Relaxed structures from a DFT study of a free-standing (011) film of 8 cation layers cut from polar orthorhombic (Pca21) HfO2; polar axis c, with 3 × (O replaced by NH) on each face per 37 Å² cell

They can include metastable forms, forms that only their symmetry keeps from distorting, and reference structures, such as a clean host or a free molecule. Many lattices were held, and may come from another functional. Learned potentials proposed many of the starting structures, and made any amorphous part.

A film (6 H, 16 Hf, 6 N and 26 O atoms), relaxed in r2SCAN+rVV10:
54
Lattice="5.2247 0 0 0 7.1084 0 0 0 30.4" pbc="T T F"
H 4.737 5.081 6.991
H 2.137 1.64 7.793
H 3.373 5.096 7.879
N 4.393 5.108 7.953
N 1.463 1.631 8.555
O 4.203 1.621 8.853
O 1.409 5.112 9.048
Hf 0.216 3.338 9.125
Hf 0.116 6.933 9.093
Hf 2.796 1.537 10.34
N 3.887 6.713 10.494
O 3.957 3.537 10.555
O 1.292 0.062 10.769
O 1.343 3.112 10.833
Hf 2.403 5.199 10.879
O 0.818 5.195 12.217
O 3.46 1.555 12.379
Hf 4.927 6.902 12.411
Hf 5.087 3.364 12.527
O 3.472 5.104 12.588
O 0.7 1.518 12.961
O 1.388 3.593 14.142
Hf 2.435 1.784 14.209
O 4.024 3.357 14.262
O 4.422 6.487 14.379
Hf 2.695 5.169 14.534
O 1.809 6.954 14.596
O 3.824 1.529 15.855
O 1.248 1.835 16.034
Hf 0.169 0.022 16.084
Hf 5.124 3.416 16.074
O 3.456 4.643 16.314
O 0.948 5.151 16.316
Hf 2.803 1.661 17.687
O 4.057 6.836 17.67
O 1.423 0.055 17.848
O 4.581 2.829 17.946
Hf 2.422 5.328 18.014
O 1.846 3.337 18.29
O 3.878 5.012 19.463
O 3.38 1.201 19.564
Hf 5.004 6.895 19.61
Hf 0.186 3.457 19.816
N 1.243 5.354 19.86
O 0.849 1.44 20.212
Hf 2.554 1.55 21.326
O 3.958 3.215 21.27
Hf 2.717 5.055 21.259
O 4.06 6.733 21.429
N 1.546 3.381 21.88
H 0.647 3.335 22.358
N 1.757 6.851 22.468
H 0.739 6.817 22.573
H 2.149 6.8 23.409

A film (6 H, 16 Hf, 6 N and 26 O atoms), relaxed in r2SCAN+rVV10:
54
Lattice="5.2247 0 0 0 7.1084 0 0 0 30.4" pbc="T T F"
H 4.717 5.081 6.995
H 2.12 1.639 7.797
H 3.354 5.096 7.886
N 4.374 5.109 7.958
N 1.447 1.632 8.56
O 4.186 1.622 8.859
Hf 0.199 3.339 9.129
O 1.391 5.112 9.052
Hf 0.099 6.933 9.098
Hf 2.779 1.536 10.343
N 3.87 6.714 10.499
O 3.941 3.54 10.562
O 1.275 0.06 10.774
O 1.327 3.112 10.836
Hf 2.386 5.199 10.885
O 0.797 5.191 12.222
O 3.448 1.561 12.381
Hf 4.912 6.899 12.419
Hf 5.072 3.36 12.529
O 3.448 5.116 12.597
O 0.684 1.518 12.964
O 1.382 3.582 14.146
Hf 2.431 1.782 14.208
O 4.012 3.368 14.268
O 4.411 6.492 14.388
Hf 2.678 5.171 14.548
O 1.797 6.959 14.583
O 3.813 1.523 15.846
Hf 0.179 0.01 16.088
O 1.255 1.822 16.052
Hf 5.132 3.411 16.064
O 3.48 4.676 16.324
O 0.958 5.149 16.278
Hf 2.804 1.665 17.688
O 4.062 6.885 17.689
O 1.452 0.012 17.879
O 4.582 2.8 17.906
Hf 2.498 5.293 18.034
O 1.819 3.353 18.301
N 3.909 4.967 19.526
O 3.482 1.33 19.598
Hf 4.994 6.881 19.599
Hf 0.17 3.405 19.847
O 1.271 5.4 19.871
O 0.894 1.378 20.205
Hf 2.604 1.559 21.335
Hf 2.884 5.054 21.277
O 1.592 3.403 21.413
O 4.083 6.814 21.459
N 4.077 3.238 21.693
H 4.823 3.143 22.379
H 0.746 6.85 22.535
N 1.766 6.879 22.456
H 2.135 6.808 23.405

A film (6 H, 16 Hf, 6 N and 26 O atoms), relaxed in r2SCAN+rVV10:
54
Lattice="5.2247 0 0 0 7.1084 0 0 0 30.4" pbc="T T F"
H 4.756 5.058 6.985
H 3.384 1.644 7.857
H 3.386 5.081 7.859
N 4.405 5.096 7.944
N 4.134 1.617 8.544
O 1.401 1.611 8.78
O 1.43 5.099 9.005
Hf 0.236 3.313 9.109
Hf 0.115 6.93 9.053
Hf 2.815 1.529 10.322
N 3.943 6.734 10.467
O 4.072 3.436 10.564
O 1.349 0.005 10.759
O 1.456 3.182 10.829
Hf 2.383 5.215 10.863
O 0.86 5.199 12.256
O 3.463 1.495 12.37
Hf 4.955 6.907 12.395
Hf 5.134 3.367 12.517
O 3.513 5.08 12.537
O 0.729 1.516 12.911
O 1.421 3.567 14.135
Hf 2.456 1.759 14.189
O 4.05 3.334 14.236
O 4.424 6.487 14.351
Hf 2.714 5.156 14.481
O 1.804 6.932 14.571
O 3.822 1.502 15.84
O 1.245 1.808 16.006
Hf 0.172 0 16.066
Hf 5.134 3.403 16.065
O 3.459 4.648 16.271
O 0.941 5.141 16.307
Hf 2.801 1.655 17.661
O 4.057 6.813 17.685
O 1.438 0.038 17.821
O 4.573 2.828 17.907
Hf 2.413 5.297 17.986
O 1.829 3.321 18.242
O 3.847 4.934 19.485
O 3.438 1.302 19.554
Hf 5.02 6.873 19.579
Hf 0.186 3.418 19.838
N 1.225 5.35 19.822
O 0.87 1.379 20.163
Hf 2.713 5.043 21.24
Hf 2.592 1.515 21.293
O 4.012 6.76 21.378
O 1.537 3.338 21.488
N 4.028 3.224 21.575
H 4.735 3.161 22.305
N 1.737 6.815 22.465
H 0.717 6.794 22.552
H 2.11 6.786 23.415

A film (6 H, 16 Hf, 6 N and 26 O atoms), relaxed in r2SCAN+rVV10:
54
Lattice="5.2247 0 0 0 7.1084 0 0 0 30.9" pbc="T T F"
H 4.714 5.074 7.021
H 2.116 1.633 7.823
H 3.35 5.089 7.91
N 4.369 5.102 7.983
N 1.442 1.626 8.586
O 4.181 1.617 8.884
O 1.386 5.107 9.078
Hf 0.095 6.927 9.124
Hf 0.194 3.333 9.156
Hf 2.775 1.531 10.37
N 3.864 6.708 10.523
O 3.938 3.534 10.59
O 1.269 0.056 10.802
O 1.323 3.103 10.863
Hf 2.381 5.194 10.91
O 0.79 5.184 12.244
O 3.448 1.554 12.41
Hf 4.904 6.891 12.444
Hf 5.074 3.348 12.556
O 3.44 5.118 12.623
O 0.684 1.506 13.002
Hf 2.433 1.784 14.243
O 1.38 3.582 14.171
O 4.014 3.371 14.29
O 4.415 6.471 14.418
Hf 2.68 5.162 14.574
O 1.808 6.956 14.632
O 3.824 1.535 15.866
Hf 0.176 0.024 16.107
O 1.266 1.836 16.085
Hf 5.118 3.399 16.105
O 0.94 5.143 16.331
O 3.446 4.616 16.358
Hf 2.806 1.658 17.737
O 4.022 6.869 17.651
O 1.389 0.033 17.912
O 4.603 2.737 17.966
Hf 2.479 5.336 18.037
O 1.848 3.361 18.386
N 3.98 4.997 19.457
O 3.368 1.145 19.612
Hf 4.961 6.927 19.608
Hf 0.224 3.424 19.866
O 1.322 5.441 19.913
O 0.825 1.398 20.297
Hf 2.948 4.918 21.166
Hf 2.551 1.664 21.434
O 4.027 3.182 21.404
O 1.522 3.472 21.526
N 3.888 6.737 21.647
H 4.448 6.938 22.478
N 1.976 1.057 23.318
H 2.302 0.283 23.879
H 1.319 1.602 23.867

A film (6 H, 16 Hf, 6 N and 26 O atoms), relaxed in r2SCAN+rVV10:
54
Lattice="5.2247 0 0 0 7.1084 0 0 0 30.9" pbc="T T F"
H 4.731 5.067 7.022
H 2.132 1.63 7.825
H 3.365 5.083 7.908
N 4.385 5.095 7.983
N 1.457 1.621 8.586
O 4.195 1.61 8.885
O 1.401 5.1 9.08
Hf 0.109 6.922 9.124
Hf 0.207 3.326 9.157
Hf 2.789 1.525 10.373
N 3.878 6.701 10.523
O 3.949 3.526 10.587
O 1.282 0.053 10.801
O 1.334 3.096 10.866
Hf 2.397 5.186 10.909
O 0.811 5.183 12.243
O 3.46 1.542 12.412
Hf 4.92 6.89 12.441
Hf 5.088 3.349 12.561
O 3.467 5.099 12.619
O 0.7 1.501 13.005
O 1.385 3.59 14.17
Hf 2.435 1.781 14.251
O 4.021 3.348 14.293
O 4.431 6.463 14.413
Hf 2.7 5.156 14.566
O 1.82 6.945 14.648
O 3.834 1.522 15.887
Hf 0.172 0.029 16.11
O 1.264 1.844 16.07
Hf 5.116 3.401 16.116
O 3.439 4.605 16.351
O 0.938 5.141 16.374
Hf 2.823 1.654 17.749
O 4.049 6.815 17.678
O 1.398 0.07 17.877
O 4.61 2.783 17.99
Hf 2.406 5.353 18.025
O 1.882 3.334 18.377
O 3.923 4.989 19.446
O 3.353 1.098 19.603
Hf 5.014 6.923 19.63
Hf 0.259 3.447 19.871
N 1.271 5.398 19.883
O 0.826 1.415 20.277
Hf 2.827 4.914 21.157
O 3.984 3.195 21.292
Hf 2.567 1.637 21.421
O 1.505 3.425 21.622
N 3.862 6.703 21.622
H 4.424 6.818 22.467
N 2.022 1.026 23.317
H 2.354 0.253 23.876
H 1.386 1.582 23.878

A film (6 H, 16 Hf, 6 N and 26 O atoms), relaxed in r2SCAN+rVV10:
54
Lattice="5.2247 0 0 0 7.1084 0 0 0 29.4" pbc="T T F"
H 4.721 5.078 6.982
H 2.124 1.636 7.788
H 3.358 5.093 7.872
N 4.377 5.106 7.945
N 1.449 1.628 8.549
O 4.188 1.619 8.845
O 1.394 5.11 9.042
Hf 0.201 3.337 9.117
Hf 0.103 6.93 9.085
Hf 2.783 1.535 10.332
O 3.946 3.536 10.547
N 3.872 6.711 10.486
O 1.278 0.057 10.762
O 1.332 3.11 10.825
Hf 2.389 5.195 10.876
O 0.808 5.19 12.222
O 3.453 1.563 12.372
Hf 4.915 6.898 12.399
Hf 5.082 3.351 12.522
O 3.457 5.105 12.584
O 0.692 1.508 12.958
O 1.395 3.568 14.133
Hf 2.446 1.778 14.211
O 4.031 3.367 14.26
O 4.395 6.509 14.365
Hf 2.675 5.158 14.53
O 1.805 6.954 14.579
O 3.809 1.553 15.86
Hf 0.176 0.012 16.044
O 1.255 1.82 16.063
Hf 5.117 3.394 16.083
O 3.456 4.636 16.305
O 0.932 5.143 16.26
O 4.049 6.879 17.597
Hf 2.802 1.646 17.733
O 1.403 0.011 17.886
O 4.552 2.791 17.963
Hf 2.516 5.304 18.019
O 1.843 3.345 18.332
N 3.909 5.095 19.485
Hf 5.071 6.905 19.486
O 3.368 1.043 19.642
Hf 0.128 3.532 19.83
O 1.283 5.381 19.799
O 0.768 1.518 20.146
Hf 2.411 1.679 21.3
O 3.93 3.188 21.289
Hf 2.856 5.123 21.277
N 4.707 6.296 21.723
N 1.455 3.56 21.784
H 0.404 5.97 21.996
O 2.267 6.976 22.066
H 0.629 3.595 22.378
H 4.499 7.005 22.418
